Relaxed point defects in AgGaTe2 (I-42d)

Each is one defect in a periodic cell, named by the atoms that it adds and removes. Nearby atoms may have rearranged, and its site needn't be the most stable one. Unless it was free, the lattice is the bulk crystal's, which may come from another functional.

Zn in place of one Ga atom (Ag24Ga23Te48Zn, charge -1), relaxed in r2SCAN+rVV10:
96
Lattice="-9.4899 -9.4899 -6.0244 9.4899 -9.4899 -6.0244 6.3266 -6.3266 12.0487" pbc="T T T"
Te 1.7 -17.408 -10.526
Ag -0.026 -15.828 -9.033
Te 1.567 -20.452 -7.529
Te -4.75 -14.122 -7.532
Te 1.584 -14.132 -7.535
Ag -3.152 -15.822 -6.037
Ag 3.162 -15.83 -5.999
Ga -0.001 -12.672 -6.029
Ga 6.328 -12.638 -6.017
Ag -3.159 -9.496 -6.025
Ag 3.156 -9.501 -6.024
Ag 9.479 -9.488 -6.007
Te 4.846 -20.57 -4.525
Te 1.466 -17.41 -4.531
Te -1.457 -14.247 -4.511
Te 4.861 -14.227 -4.527
Te -4.852 -11.082 -4.533
Te 1.464 -11.086 -4.519
Te 7.779 -11.066 -4.502
Te -1.477 -7.906 -4.51
Te 4.842 -7.908 -4.54
Ag 3.16 -18.966 -3.017
Ga 0.054 -15.842 -3.036
Ga 6.321 -15.812 -3.015
Ag -3.161 -12.667 -3.016
Ag 9.491 -12.659 -3.008
Ag 3.173 -12.648 -3.004
Ga -6.35 -9.551 -2.997
Ga -0.002 -9.498 -3.019
Ga 6.337 -9.435 -2.998
Ag -3.178 -6.335 -2.994
Ag 3.157 -6.327 -3.02
Te 4.738 -23.609 -1.503
Te -1.572 -17.284 -1.523
Te 4.754 -17.286 -1.502
Te 1.581 -14.341 -1.501
Te 7.89 -14.346 -1.508
Te -1.58 -10.963 -1.506
Te 4.753 -10.945 -1.515
Te -4.765 -8.041 -1.515
Te 1.572 -8.027 -1.512
Te 7.907 -8.029 -1.498
Te -1.589 -4.624 -1.504
Ag 6.336 -18.983 0
Ga 3.161 -15.816 -0.011
Ga 9.481 -15.803 -0.001
Ag 0.003 -12.657 0.008
Ag 12.626 -12.656 -0.024
Ag 6.318 -12.641 0.022
Ga -3.181 -9.497 -0.01
Ga 3.173 -9.489 -0.008
Zn 9.487 -9.496 -0.003
Ag -0.015 -6.334 0.002
Ga 3.158 -3.167 -0.006
Te 4.63 -20.558 1.491
Te 1.689 -17.396 1.499
Te 8.021 -17.394 1.507
Te -1.703 -14.242 1.501
Te 4.62 -14.242 1.505
Te 10.942 -14.235 1.516
Te 1.697 -11.064 1.507
Te 8.015 -11.069 1.493
Te -1.71 -7.921 1.507
Te 4.636 -7.913 1.507
Te 1.689 -4.755 1.495
Ga 3.156 -18.987 3.001
Ga 9.479 -18.987 3.012
Ag -0.008 -15.819 3.014
Ag 6.317 -15.818 3.014
Ag 12.64 -15.816 3.011
Ga -3.176 -12.657 3.002
Ga 3.159 -12.656 3.011
Ga 9.428 -12.639 2.988
Ag -0.007 -9.493 3.02
Ag 6.33 -9.512 3.011
Ga 3.163 -6.333 3.002
Te 4.741 -17.528 4.512
Te 11.061 -17.521 4.513
Te 1.579 -14.122 4.522
Te 7.901 -14.133 4.53
Te -1.589 -11.202 4.515
Te 4.722 -11.185 4.527
Te 11.058 -11.201 4.492
Te 1.575 -7.787 4.523
Te 4.738 -4.87 4.517
Ga -0.017 -12.672 6.034
Ga 6.313 -12.66 6.016
Ga 12.633 -12.643 6.014
Ag 3.147 -9.489 6.039
Ag 9.491 -9.498 6.013
Ga 6.334 -6.339 6.003
Te 1.456 -11.085 7.534
Te 7.783 -11.075 7.521
Te 4.856 -7.901 7.527
Ga 6.318 -9.491 9.031
Te 7.89 -8.023 10.545
